Relaxed point defects in O21Mg11V10 (P-3m1)

Each is one defect in a periodic cell, named by the atoms that it adds and removes. Nearby atoms may have rearranged, and its site needn't be the most stable one. Unless it was free, the lattice is the bulk crystal's, which may come from another functional.

One Mg vacancy (Mg131O252V120), relaxed in r2SCAN:
503
Lattice="-9.0611 0 0 0 10.1426 0.0443 13.5917 2.3186 -52.3765" pbc="T T T"
Mg 4.531 3.997 -51.15
Mg 7.551 3.997 -51.15
Mg 10.571 3.997 -51.15
Mg 6.041 6.533 -51.139
Mg 9.061 6.533 -51.139
Mg 12.082 6.533 -51.139
Mg 4.531 9.069 -51.128
Mg 7.551 9.069 -51.128
Mg 10.571 9.069 -51.128
Mg 6.041 11.604 -51.117
Mg 9.061 11.604 -51.117
Mg 12.082 11.604 -51.117
O 6.041 3.144 -49.969
O 9.061 3.144 -49.969
O 12.082 3.144 -49.969
O 4.531 5.68 -49.958
O 7.551 5.68 -49.958
O 10.571 5.68 -49.958
O 6.041 8.216 -49.947
O 9.061 8.215 -49.947
O 12.081 8.216 -49.947
O 4.531 10.751 -49.936
O 7.551 10.751 -49.936
O 10.571 10.751 -49.936
V 4.531 2.319 -48.66
V 7.551 2.319 -48.66
V 10.571 2.319 -48.66
V 6.041 4.854 -48.649
V 9.061 4.854 -48.649
V 12.081 4.854 -48.649
V 4.531 7.39 -48.638
V 7.551 7.39 -48.638
V 10.571 7.39 -48.638
V 6.041 9.926 -48.627
V 9.061 9.926 -48.627
V 12.082 9.926 -48.627
O 4.531 4.029 -47.341
O 7.551 4.029 -47.341
O 10.571 4.029 -47.341
O 6.041 6.564 -47.33
O 9.061 6.564 -47.33
O 12.081 6.564 -47.33
O 4.531 9.101 -47.319
O 7.551 9.1 -47.319
O 10.571 9.1 -47.319
O 6.041 11.636 -47.308
O 9.061 11.636 -47.308
O 12.082 11.636 -47.308
Mg 3.021 3.175 -46.157
Mg 6.041 3.175 -46.157
Mg 9.061 3.176 -46.157
Mg 4.531 5.711 -46.146
Mg 7.551 5.711 -46.146
Mg 10.571 5.711 -46.146
Mg 3.021 8.247 -46.135
Mg 6.041 8.247 -46.135
Mg 9.061 8.247 -46.136
Mg 4.531 10.783 -46.124
Mg 7.551 10.783 -46.124
Mg 10.571 10.783 -46.124
O 4.531 2.323 -44.974
O 7.551 2.322 -44.975
O 10.571 2.322 -44.975
O 3.021 4.856 -44.963
O 6.041 4.856 -44.963
O 9.061 4.857 -44.963
O 4.531 7.393 -44.954
O 7.55 7.394 -44.953
O 10.572 7.394 -44.953
O 3.021 9.931 -44.942
O 6.04 9.931 -44.942
O 9.061 9.932 -44.943
V 4.531 4.031 -43.651
V 7.55 4.03 -43.653
V 10.572 4.03 -43.653
V 3.022 6.566 -43.645
V 6.04 6.566 -43.645
V 9.061 6.569 -43.646
V 4.531 9.102 -43.633
V 7.551 9.107 -43.635
V 10.571 9.107 -43.635
V 3.02 11.641 -43.62
V 6.041 11.641 -43.62
V 9.061 11.641 -43.62
O 3.02 3.207 -42.341
O 6.041 3.207 -42.341
O 9.061 3.207 -42.342
O 4.531 5.739 -42.332
O 7.549 5.742 -42.339
O 10.573 5.742 -42.339
O 3.019 8.276 -42.33
O 6.042 8.276 -42.33
O 9.061 8.285 -42.333
O 4.531 10.814 -42.314
O 7.551 10.817 -42.312
O 10.571 10.817 -42.312
Mg 4.531 2.349 -41.155
Mg 7.547 2.357 -41.153
Mg 10.575 2.357 -41.153
Mg 9.061 4.894 -41.159
Mg 7.548 7.431 -41.152
Mg 10.574 7.431 -41.152
Mg 3.019 4.89 -41.146
Mg 6.042 4.89 -41.146
Mg 4.531 7.412 -41.136
Mg 3.022 9.957 -41.133
Mg 6.039 9.957 -41.133
Mg 9.061 9.965 -41.13
O 1.507 4.046 -39.961
O 4.531 4.032 -39.966
O 7.554 4.046 -39.961
O 3.015 6.567 -39.952
O 6.046 6.567 -39.952
O 9.061 6.595 -39.994
O 4.531 9.078 -39.97
O 1.511 9.111 -39.949
O 7.55 9.111 -39.949
O 3.023 11.636 -39.931
O 6.038 11.636 -39.931
O 9.061 11.646 -39.927
V 9.061 3.22 -38.657
V 1.486 5.774 -38.664
V 7.575 5.774 -38.664
V 3.045 3.224 -38.634
V 6.016 3.224 -38.634
V 4.531 5.692 -38.608
V 3.021 8.282 -38.639
V 6.04 8.282 -38.639
V 9.061 8.28 -38.645
V 1.518 10.817 -38.625
V 4.531 10.766 -38.642
V 7.544 10.817 -38.625
O 4.531 2.293 -37.466
O 2.918 4.971 -37.451
O 6.144 4.971 -37.451
O 1.512 2.393 -37.369
O 7.549 2.393 -37.369
O 9.061 4.928 -37.36
O 4.531 7.442 -37.345
O 1.508 7.463 -37.342
O 7.553 7.463 -37.342
O 3.018 9.994 -37.325
O 6.043 9.994 -37.325
O 9.061 9.997 -37.333
Mg 3.074 1.614 -36.184
Mg 5.987 1.614 -36.184
Mg 1.583 4.07 -36.168
Mg 7.479 4.07 -36.168
Mg 3.074 6.525 -36.151
Mg 5.987 6.525 -36.151
Mg 9.061 6.6 -36.16
Mg 1.523 9.141 -36.145
Mg 4.531 9.141 -36.145
Mg 7.538 9.141 -36.145
Mg 9.061 11.682 -36.131
O 9.061 3.211 -34.975
O 1.512 5.746 -34.966
O 7.549 5.746 -34.966
O 3.018 8.288 -34.966
O 6.043 8.288 -34.966
O 9.061 8.284 -34.958
O 2.918 3.168 -34.884
O 6.144 3.168 -34.884
O 4.531 5.846 -34.869
O 1.508 10.818 -34.949
O 4.531 10.84 -34.946
O 7.553 10.818 -34.949
V 1.486 2.365 -33.671
V 4.531 2.447 -33.727
V 7.575 2.365 -33.671
V 0 4.919 -33.678
V 3.045 4.915 -33.701
V 6.016 4.915 -33.701
V 1.517 7.465 -33.666
V 7.544 7.465 -33.666
V 3.021 10 -33.652
V 6.04 10 -33.652
V 4.531 7.515 -33.649
V 0 10.002 -33.646
O 3.016 1.572 -32.383
O 6.046 1.572 -32.383
O 1.507 4.093 -32.374
O 4.531 4.108 -32.369
O 7.554 4.093 -32.374
O 0 6.635 -32.364
O 3.023 6.645 -32.36
O 6.038 6.645 -32.36
O 0 1.544 -32.341
O 1.511 9.171 -32.342
O 4.531 9.204 -32.321
O 7.55 9.171 -32.342
Mg 0 3.246 -31.176
Mg 3.019 3.249 -31.189
Mg 6.042 3.249 -31.189
Mg 1.514 5.783 -31.182
Mg 4.531 5.79 -31.18
Mg 7.547 5.783 -31.182
Mg 0 8.317 -31.161
Mg 3.022 8.324 -31.158
Mg 6.039 8.324 -31.158
Mg 4.531 10.869 -31.155
Mg 1.513 10.85 -31.139
Mg 7.548 10.85 -31.139
O 1.512 2.397 -29.996
O 4.531 2.4 -30.003
O 7.549 2.397 -29.996
O 0 4.932 -29.994
O 3.021 4.932 -29.994
O 6.041 4.932 -29.994
O 1.51 7.465 -29.979
O 4.531 7.468 -29.977
O 7.551 7.465 -29.979
O 0 9.997 -29.958
O 3.019 10.006 -29.961
O 6.042 10.006 -29.961
V 0 1.57 -28.689
V 3.022 1.574 -28.69
V 6.04 1.574 -28.69
V -1.511 4.109 -28.682
V 1.511 4.109 -28.682
V 4.531 4.108 -28.684
V 0 6.64 -28.671
V 3.02 6.641 -28.671
V 6.041 6.641 -28.671
V -1.51 9.175 -28.656
V 1.51 9.175 -28.656
V 4.531 9.18 -28.657
O 0 3.282 -27.373
O 3.021 3.283 -27.372
O 6.041 3.283 -27.372
O -1.51 5.817 -27.36
O 1.51 5.817 -27.36
O 4.531 5.817 -27.361
O 0 8.35 -27.348
O 3.021 8.351 -27.349
O 6.04 8.351 -27.349
O -1.511 10.888 -27.338
O 1.511 10.888 -27.338
O 4.531 10.889 -27.337
Mg -1.51 2.428 -26.189
Mg 1.51 2.428 -26.189
Mg 4.531 2.429 -26.189
Mg 0 4.964 -26.178
Mg 3.021 4.964 -26.178
Mg 6.041 4.964 -26.178
Mg -1.51 7.499 -26.166
Mg 1.51 7.499 -26.166
Mg 4.531 7.499 -26.167
Mg 0 10.034 -26.155
Mg 3.021 10.035 -26.155
Mg 6.041 10.035 -26.155
O 0 1.575 -25.005
O 3.02 1.575 -25.005
O 6.041 1.575 -25.005
O -1.51 4.11 -24.994
O 1.51 4.11 -24.994
O 4.531 4.111 -24.994
O 0 6.646 -24.983
O 3.02 6.646 -24.983
O 6.041 6.646 -24.983
O -1.51 9.181 -24.972
O 1.51 9.181 -24.972
O 4.531 9.182 -24.972
V 0 3.285 -23.686
V 3.02 3.285 -23.686
V 6.041 3.285 -23.686
V -1.51 5.821 -23.675
V 1.51 5.821 -23.675
V 4.531 5.821 -23.675
V 0 8.356 -23.664
V 3.02 8.356 -23.664
V 6.041 8.356 -23.664
V -1.51 10.892 -23.653
V 1.51 10.892 -23.653
V 4.531 10.892 -23.653
O -1.51 2.46 -22.377
O 1.51 2.46 -22.377
O 4.531 2.46 -22.377
O -3.02 4.995 -22.366
O 0 4.995 -22.366
O 3.02 4.995 -22.366
O -1.51 7.531 -22.355
O 1.51 7.531 -22.355
O 4.531 7.531 -22.355
O -3.02 10.067 -22.344
O 0 10.066 -22.344
O 3.02 10.067 -22.344
Mg -3.02 1.607 -21.195
Mg 0 1.606 -21.195
Mg 3.02 1.607 -21.195
Mg -1.51 4.142 -21.183
Mg 1.51 4.142 -21.183
Mg 4.531 4.142 -21.183
Mg -3.02 6.678 -21.172
Mg 0 6.678 -21.172
Mg 3.02 6.678 -21.172
Mg -1.51 9.213 -21.161
Mg 1.51 9.213 -21.161
Mg 4.531 9.213 -21.161
O -3.02 3.289 -20
O 0 3.289 -20
O 3.02 3.289 -20
O -1.51 5.824 -19.989
O 1.51 5.824 -19.989
O 4.531 5.825 -19.989
O -3.02 8.36 -19.978
O 0 8.36 -19.978
O 3.02 8.36 -19.978
O -1.51 10.896 -19.967
O 1.51 10.896 -19.967
O 4.531 10.896 -19.967
V -1.51 2.464 -18.692
V 1.51 2.464 -18.692
V 4.531 2.464 -18.692
V -3.02 4.999 -18.681
V 0 4.999 -18.681
V 3.02 4.999 -18.681
V -1.51 7.535 -18.67
V 1.51 7.535 -18.67
V 4.531 7.535 -18.669
V -3.02 10.071 -18.658
V 0 10.07 -18.658
V 3.02 10.071 -18.658
O -3.02 1.638 -17.383
O 0 1.638 -17.383
O 3.02 1.638 -17.383
O -4.531 4.174 -17.372
O -1.51 4.174 -17.372
O 1.51 4.174 -17.372
O -3.02 6.709 -17.361
O 0 6.709 -17.361
O 3.02 6.709 -17.361
O -4.531 9.245 -17.35
O -1.51 9.245 -17.35
O 1.51 9.245 -17.35
Mg -4.531 0.785 -16.2
Mg -1.51 0.785 -16.2
Mg 1.51 0.785 -16.2
Mg -3.02 3.321 -16.189
Mg 0 3.321 -16.189
Mg 3.02 3.321 -16.189
Mg -4.531 5.856 -16.178
Mg -1.51 5.856 -16.178
Mg 1.51 5.856 -16.178
Mg -3.02 8.392 -16.167
Mg 0 8.392 -16.167
Mg 3.02 8.392 -16.167
O -4.531 2.467 -15.006
O -1.51 2.467 -15.006
O 1.51 2.467 -15.006
O -3.02 5.003 -14.995
O 0 5.003 -14.995
O 3.02 5.003 -14.995
O -4.531 7.539 -14.984
O -1.51 7.539 -14.984
O 1.51 7.539 -14.984
O -3.02 10.074 -14.973
O 0 10.074 -14.973
O 3.02 10.074 -14.973
V -3.02 1.642 -13.697
V 0 1.642 -13.697
V 3.02 1.642 -13.697
V -4.531 4.178 -13.686
V -1.51 4.178 -13.686
V 1.51 4.178 -13.686
V -3.02 6.713 -13.675
V 0 6.713 -13.675
V 3.02 6.713 -13.675
V -4.531 9.249 -13.664
V -1.51 9.249 -13.664
V 1.51 9.249 -13.664
O -4.531 0.817 -12.389
O -1.51 0.817 -12.389
O 1.51 0.817 -12.389
O -3.02 3.352 -12.378
O 0 3.352 -12.378
O 3.02 3.352 -12.378
O -4.531 5.888 -12.367
O -1.51 5.888 -12.367
O 1.51 5.888 -12.367
O -3.02 8.424 -12.356
O 0 8.424 -12.356
O 3.02 8.424 -12.356
Mg -4.531 2.499 -11.195
Mg -1.51 2.499 -11.195
Mg 1.51 2.499 -11.195
Mg -6.041 5.035 -11.184
Mg -3.02 5.035 -11.184
Mg 0 5.035 -11.184
Mg -4.531 7.57 -11.173
Mg -1.51 7.57 -11.173
Mg 1.51 7.57 -11.173
Mg -6.041 10.106 -11.162
Mg -3.02 10.106 -11.162
Mg 0 10.106 -11.162
O -6.041 1.646 -10.012
O -3.02 1.646 -10.012
O 0 1.646 -10.012
O -4.531 4.182 -10.001
O -1.51 4.182 -10.001
O 1.51 4.182 -10.001
O -6.041 6.717 -9.99
O -3.02 6.717 -9.99
O 0 6.717 -9.99
O -4.531 9.253 -9.979
O -1.51 9.253 -9.979
O 1.51 9.253 -9.979
V -4.531 0.821 -8.703
V -1.51 0.821 -8.703
V 1.51 0.821 -8.703
V -6.041 3.356 -8.692
V -3.02 3.356 -8.692
V 0 3.356 -8.692
V -4.531 5.892 -8.681
V -1.51 5.892 -8.681
V 1.51 5.892 -8.681
V -6.041 8.427 -8.67
V -3.02 8.427 -8.67
V 0 8.427 -8.67
O -4.531 2.531 -7.384
O -1.51 2.531 -7.384
O 1.51 2.531 -7.384
O -6.041 5.066 -7.373
O -3.02 5.066 -7.373
O 0 5.066 -7.373
O -4.531 7.602 -7.362
O -1.51 7.602 -7.362
O 1.51 7.602 -7.362
O -6.041 10.138 -7.351
O -3.02 10.138 -7.351
O 0 10.138 -7.351
Mg -6.041 1.678 -6.201
Mg -3.02 1.678 -6.201
Mg 0 1.678 -6.201
Mg -4.531 4.213 -6.19
Mg -1.51 4.213 -6.19
Mg 1.51 4.213 -6.19
Mg -6.041 6.749 -6.178
Mg -3.02 6.749 -6.178
Mg 0 6.749 -6.178
Mg -4.531 9.284 -6.167
Mg -1.51 9.285 -6.167
Mg 1.51 9.285 -6.167
O -7.551 0.824 -5.018
O -4.531 0.824 -5.018
O -1.51 0.824 -5.018
O -6.041 3.36 -5.007
O -3.02 3.36 -5.007
O 0 3.36 -5.007
O -7.551 5.896 -4.996
O -4.531 5.896 -4.996
O -1.51 5.896 -4.996
O -6.041 8.431 -4.985
O -3.02 8.431 -4.985
O 0 8.431 -4.985
V -7.551 2.535 -3.698
V -4.531 2.535 -3.698
V -1.51 2.535 -3.698
V -6.041 5.07 -3.687
V -3.02 5.07 -3.687
V 0 5.07 -3.687
V -7.551 7.606 -3.676
V -4.531 7.606 -3.676
V -1.51 7.606 -3.676
V -6.041 10.141 -3.665
V -3.02 10.141 -3.665
V 0 10.142 -3.665
O -6.041 1.709 -2.39
O -3.02 1.709 -2.39
O 0 1.709 -2.39
O -7.551 4.245 -2.379
O -4.531 4.245 -2.379
O -1.51 4.245 -2.379
O -6.041 6.78 -2.368
O -3.02 6.78 -2.368
O 0 6.781 -2.368
O -7.551 9.316 -2.357
O -4.531 9.316 -2.357
O -1.51 9.316 -2.357
Mg -7.551 0.856 -1.208
Mg -4.531 0.856 -1.208
Mg -1.51 0.856 -1.208
Mg -6.041 3.392 -1.196
Mg -3.02 3.392 -1.196
Mg 0 3.392 -1.196
Mg -7.551 5.927 -1.185
Mg -4.531 5.927 -1.185
Mg -1.51 5.927 -1.185
Mg -6.041 8.463 -1.174
Mg -3.02 8.463 -1.174
Mg 0 8.463 -1.174
O -6.041 0 0.003
O -3.02 0 0.003
O 0 0 0.003
O -7.551 2.535 0.014
O -4.531 2.535 0.014
O -1.51 2.535 0.014
O -6.041 5.071 0.025
O -3.02 5.071 0.025
O 0 5.071 0.025
O -7.551 7.607 0.036
O -4.531 7.607 0.036
O -1.51 7.607 0.036
